Relaxed structures from a DFT study of the aqueous equilibrium [Co(H2O)6]³⁺ + C2H3O2⁻ ⇌ [Co(C2H3O2)(H2O)5]²⁺ + H2O; ligand, in any protonation state: acetate

They can include metastable forms and fragments. Learned potentials proposed many of the starting structures.

A dissolved species (2 C, 1 Co, 13 H and 7 O atoms, charge +2, singlet), relaxed in B3LYP-D4 in a continuum of water:
23
pbc="F F F"
Co -0.369 -0.426 -0.672
O -0.046 0.266 1.041
C 0.914 1.055 1.411
C 0.912 1.397 2.875
O 1.793 1.491 0.641
H -0.114 1.556 3.235
H 1.533 2.282 3.06
H 1.334 0.539 3.425
O 1.158 0.351 -1.485
O -0.791 -1.257 -2.38
O -1.994 -1.221 0.028
O -1.4 1.127 -1.128
O 0.562 -2.032 -0.185
H 1.306 -1.879 0.426
H 1.585 0.891 -0.712
H -1.331 1.829 -0.454
H -2.56 -0.578 0.493
H -1.738 -1.473 -2.462
H 1.81 -0.32 -1.757
H -0.572 -0.703 -3.151
H 0.928 -2.506 -0.955
H -1.116 1.534 -1.968
H -1.802 -1.924 0.675

A dissolved species (2 C, 1 Co, 11 H and 6 O atoms, charge +2, singlet), relaxed in B3LYP-D4 in a continuum of water:
20
pbc="F F F"
Co -0.197 -0.339 0.427
O 0.923 -0.218 -1.111
C 0.545 0.995 -1.281
C 1.045 1.861 -2.37
O -0.293 1.381 -0.392
H 0.362 2.704 -2.53
H 1.173 1.269 -3.287
H 2.033 2.247 -2.066
O 0.063 -2.189 0.931
O -1.652 -0.904 -0.689
O -1.35 -0.098 1.962
O 1.268 0.258 1.513
H 1.157 0.018 2.451
H -2.028 -1.757 -0.402
H 0.26 -2.316 1.877
H -2.1 -0.72 1.997
H 0.8 -2.604 0.446
H 2.128 -0.111 1.239
H -2.394 -0.271 -0.705
H -1.741 0.794 1.989

A dissolved species (2 C, 1 Co, 13 H and 7 O atoms, charge +2, singlet), relaxed in B3LYP-D4 in a continuum of water:
23
pbc="F F F"
Co -0.18 0.454 0.646
O -0.145 -0.469 -0.985
C 0.863 -1.099 -1.505
C 0.532 -1.886 -2.743
O 2.012 -1.086 -1.024
H -0.177 -1.334 -3.375
H 1.448 -2.124 -3.3
H 0.046 -2.824 -2.43
O -0.411 1.486 2.28
O 1.705 0.508 0.886
O -0.162 -1.22 1.588
O -2.103 0.326 0.511
O -0.108 2.104 -0.33
H -1.105 1.133 2.866
H 0.4 1.519 2.821
H 2.039 -0.136 0.152
H 2.057 1.389 0.663
H -1.062 -1.515 1.821
H 0.334 -1.178 2.427
H -2.569 1.178 0.604
H -2.355 -0.026 -0.364
H -0.67 2.804 0.051
H -0.39 1.996 -1.257

A dissolved species (2 C, 1 Co, 13 H and 7 O atoms, charge +2, singlet), relaxed in B3LYP-D4 in a continuum of water:
23
pbc="F F F"
Co -0.698 0.418 0.1
O 1.109 -0.082 0.126
C 1.617 -1.198 -0.293
C 3.12 -1.243 -0.287
O 0.937 -2.164 -0.694
H 3.522 -0.723 0.592
H 3.478 -0.715 -1.187
H 3.47 -2.282 -0.32
O -0.59 0.694 -1.799
O -0.064 2.229 0.352
O -0.752 0.153 2
O -1.376 -1.314 -0.279
O -2.525 1.085 0.204
H -0.518 -1.848 -0.497
H -1.367 0.349 -2.275
H 0.91 2.234 0.414
H -3.16 0.523 -0.276
H -1.636 -0.093 2.333
H -0.527 1.639 -2.033
H -1.784 -1.736 0.499
H -0.386 2.633 1.179
H -2.638 1.984 -0.158
H -0.141 -0.544 2.301

A dissolved species (2 C, 1 Co, 13 H and 7 O atoms, charge +2, singlet), relaxed in B3LYP-D4 in a continuum of water:
23
pbc="F F F"
Co 0.612 0.447 -0.456
O -0.755 -0.715 0.081
C -1.372 -0.737 1.223
C -2.424 -1.805 1.342
O -1.148 0.066 2.148
H -3.324 -1.455 0.81
H -2.676 -1.973 2.397
H -2.09 -2.736 0.866
O 1.932 -0.584 0.478
O 2.001 1.595 -1.197
O 0.481 1.61 1.04
O 0.807 -0.699 -2.002
O -0.683 1.511 -1.395
H -0.183 1.117 1.657
H -0.459 1.63 -2.337
H 1.571 -1.424 0.818
H 2.745 1.101 -1.589
H 0.113 -1.384 -2
H -1.566 1.097 -1.377
H 0.061 2.453 0.788
H 2.4 2.18 -0.527
H 2.301 -0.116 1.251
H 1.656 -1.18 -2.019

A dissolved species (2 C, 1 Co, 11 H and 6 O atoms, charge +2, singlet), relaxed in B3LYP-D4 in a continuum of water:
20
pbc="F F F"
Co -0.265 0.445 0.119
O 0.028 -1.003 -1.087
C 0.983 -1.422 -0.339
C 1.818 -2.597 -0.664
O 1.153 -0.694 0.699
H 2.627 -2.256 -1.333
H 2.264 -3.011 0.25
H 1.22 -3.349 -1.196
O 1.018 1.486 -0.859
O -1.503 -0.638 1.104
O -0.213 1.778 1.519
O -1.713 1.34 -0.802
H 0.841 1.519 -1.818
H 1.053 2.412 -0.554
H -2.108 -1.142 0.528
H -2.069 -0.134 1.718
H -1.048 2.265 1.648
H 0.026 1.41 2.39
H -2.569 1.309 -0.336
H -1.544 2.282 -0.99

A dissolved species (2 C, 1 Co, 13 H and 7 O atoms, charge +2, singlet), relaxed in B3LYP-D4 in a continuum of water:
23
pbc="F F F"
Co -0.66 -0.073 -0.472
O 0.598 0.364 0.846
C 1.842 -0.001 0.89
C 2.572 0.396 2.143
O 2.407 -0.651 -0.011
H 2.153 1.314 2.574
H 3.643 0.516 1.931
H 2.449 -0.419 2.875
O -1.994 0.493 0.805
O -0.778 -1.858 0.229
O -2.098 -0.363 -1.752
O 0.593 -0.75 -1.727
O -0.443 1.688 -1.202
H -1.799 -0.833 -2.552
H -1.287 2.133 -1.405
H -2.622 1.153 0.456
H -0.897 -2.53 -0.468
H 0.757 -0.098 -2.433
H 1.461 -0.802 -1.168
H 0.037 2.277 -0.589
H -2.837 -0.891 -1.396
H -1.571 0.903 1.582
H -1.526 -1.969 0.845

A dissolved species (2 C, 1 Co, 13 H and 7 O atoms, charge +2, singlet), relaxed in B3LYP-D4 in a continuum of water:
23
pbc="F F F"
Co -0.66 -0.076 -0.47
O 0.616 0.356 0.831
C 1.862 -0.001 0.852
C 2.606 0.392 2.099
O 2.418 -0.639 -0.063
H 2.222 1.336 2.506
H 3.681 0.464 1.891
H 2.443 -0.399 2.85
O -1.972 0.486 0.833
O -0.758 -1.865 0.223
O -2.106 -0.37 -1.742
O 0.573 -0.745 -1.751
O -0.458 1.69 -1.193
H -2.91 -0.755 -1.348
H -1.304 2.112 -1.431
H -2.593 1.164 0.507
H -1.024 -2.518 -0.451
H 0.72 -0.09 -2.457
H 1.45 -0.794 -1.208
H -0.017 2.29 -0.563
H -1.853 -0.969 -2.469
H -1.528 0.875 1.609
H -1.408 -1.944 0.946

A dissolved species (2 C, 1 Co, 13 H and 7 O atoms, charge +2, quintet), relaxed in B3LYP-D4 in a continuum of water:
23
pbc="F F F"
Co 0.243 -0.476 -0.027
O -1.077 0.78 -1.105
C -1.011 1.733 -0.259
C -1.787 2.988 -0.423
O -0.256 1.502 0.73
H -2.803 2.811 -0.031
H -1.323 3.803 0.149
H -1.869 3.249 -1.487
O 1.336 -2.332 0.084
O -1.313 -1.268 1.015
O -0.376 -1.599 -1.698
O 1.321 -0.246 1.765
O 1.81 0.309 -1.053
H 1.328 -1.025 2.348
H 0.302 -2.241 -1.972
H 2.189 1.137 -0.711
H 0.933 -2.999 0.666
H -1.567 -0.808 1.834
H -0.592 -1.067 -2.483
H 2.256 -2.244 0.385
H -1.271 -2.216 1.229
H 2.557 -0.281 -1.25
H 0.97 0.49 2.296

A dissolved species (2 C, 1 Co, 13 H and 7 O atoms, charge +2, quintet), relaxed in B3LYP-D4 in a continuum of water:
23
pbc="F F F"
Co -0.901 -0.558 0.524
O -0.104 0.523 -1.084
C 0.753 1.406 -1.18
C 1.176 1.974 -2.492
O 1.328 1.851 -0.077
H 1.143 3.074 -2.449
H 0.533 1.597 -3.295
H 2.222 1.678 -2.677
O 1.061 -1.311 0.82
O -2.555 0.098 0.387
O -0.327 0.83 1.955
O -1.364 -1.887 2.095
O -1.136 -2.078 -0.83
H -2.162 -2.42 1.943
H -1.007 -2.986 -0.505
H -2.855 0.801 0.992
H 1.402 -1.835 0.075
H 0.4 1.4 1.637
H -0.637 -2.007 -1.662
H -0.651 -2.523 2.275
H 1.735 -0.631 0.994
H -0.032 0.444 2.797
H 1.978 2.559 -0.242

A dissolved species (2 C, 1 Co, 11 H and 6 O atoms, charge +2, quintet), relaxed in B3LYP-D4 in a continuum of water:
20
pbc="F F F"
Co -0.071 0.062 0.624
O -1.047 0.006 -1.074
C 0.007 0.125 -1.828
C -0.122 0.148 -3.303
O 1.087 0.211 -1.193
H -0.55 -0.812 -3.634
H 0.856 0.31 -3.773
H -0.827 0.943 -3.591
O -0.084 2.063 0.788
O -0.027 -2.022 0.526
O -1.401 -0.056 2.074
O 1.708 -0.059 1.572
H 0.707 2.548 0.495
H -0.908 -2.436 0.504
H -1.628 -0.881 2.536
H 2.315 -0.757 1.265
H 1.669 -0.128 2.543
H -1.735 0.698 2.591
H -0.392 2.481 1.612
H 0.443 -2.444 1.267

A dissolved species (2 C, 1 Co, 13 H and 7 O atoms, charge +2, quintet), relaxed in B3LYP-D4 in a continuum of water:
23
pbc="F F F"
Co -0.913 -0.622 0.45
O -0.12 0.531 -1.107
C 0.751 1.404 -1.157
C 1.176 2.04 -2.437
O 1.342 1.771 -0.034
H 1.188 3.135 -2.325
H 0.508 1.738 -3.251
H 2.207 1.715 -2.658
O 1.06 -1.345 0.746
O -2.576 0.007 0.316
O -0.383 0.726 1.937
O -1.386 -2.092 1.891
O -1.101 -2.095 -0.963
H -2.057 -1.806 2.533
H -1.033 -3.015 -0.656
H -2.873 0.738 0.888
H 1.725 -0.648 0.882
H 0.35 1.306 1.655
H -0.541 -2.021 -1.756
H -0.619 -2.372 2.419
H 1.398 -1.89 0.015
H -0.107 0.317 2.775
H 2.003 2.477 -0.161

A dissolved species with 12 outer waters (2 C, 1 Co, 37 H and 19 O atoms, charge +2, singlet), relaxed in B3LYP-D4 in a continuum of water:
59
pbc="F F F"
Co 0.116 -0.289 0.146
O 0.261 -1.686 -1.132
C 1.247 -1.993 -1.892
C 0.986 -3.068 -2.913
O 2.376 -1.447 -1.827
H 1.014 -2.602 -3.911
H 1.79 -3.816 -2.871
H 0.01 -3.544 -2.762
O -0.241 1.108 1.431
O 1.974 0.13 0.132
O 0.525 -1.567 1.526
O -1.779 -0.714 0.213
O -0.212 1.002 -1.245
H -0.63 0.76 2.287
H 0.58 1.591 1.724
H 2.328 -0.419 -0.639
H 2.159 1.09 -0.09
H -0.309 -1.893 1.971
H 1.057 -1.126 2.248
H -2.282 0.137 0.151
H -2.066 -1.24 -0.596
H -1.008 1.521 -0.977
H -0.493 0.556 -2.109
O -5.314 -2.065 -2.23
H -5.663 -1.421 -2.866
H -5.78 -1.867 -1.402
O -1.817 -2.145 2.704
H -2.251 -1.796 1.904
H -1.683 -1.342 3.26
O -1.082 -0.172 -3.418
H -1.641 0.419 -3.946
H -1.7 -0.827 -3.011
O 2.681 2.646 -0.296
H 3.441 2.543 -0.935
H 2.019 3.186 -0.754
O -2.614 -1.955 -1.975
H -2.289 -2.863 -2.078
H -3.6 -2 -2.071
O 2.004 2.28 2.35
H 2.433 2.559 1.511
H 1.896 3.083 2.882
O -1.918 2.025 5.638
H -2.241 1.618 6.458
H -2.678 2.523 5.298
O 4.69 2.155 -2.003
H 4.346 1.468 -2.629
H 4.96 2.899 -2.563
O -2.678 1.806 -0.307
H -2.771 2.463 0.401
H -3.411 1.975 -0.92
O 3.639 0.22 -3.641
H 4.306 -0.278 -4.138
H 3.197 -0.447 -3.069
O -0.963 0.202 3.827
H -0.026 0.028 4.052
H -1.306 0.846 4.493
O 1.788 -0.255 3.504
H 2.059 0.624 3.156
H 2.565 -0.627 3.948
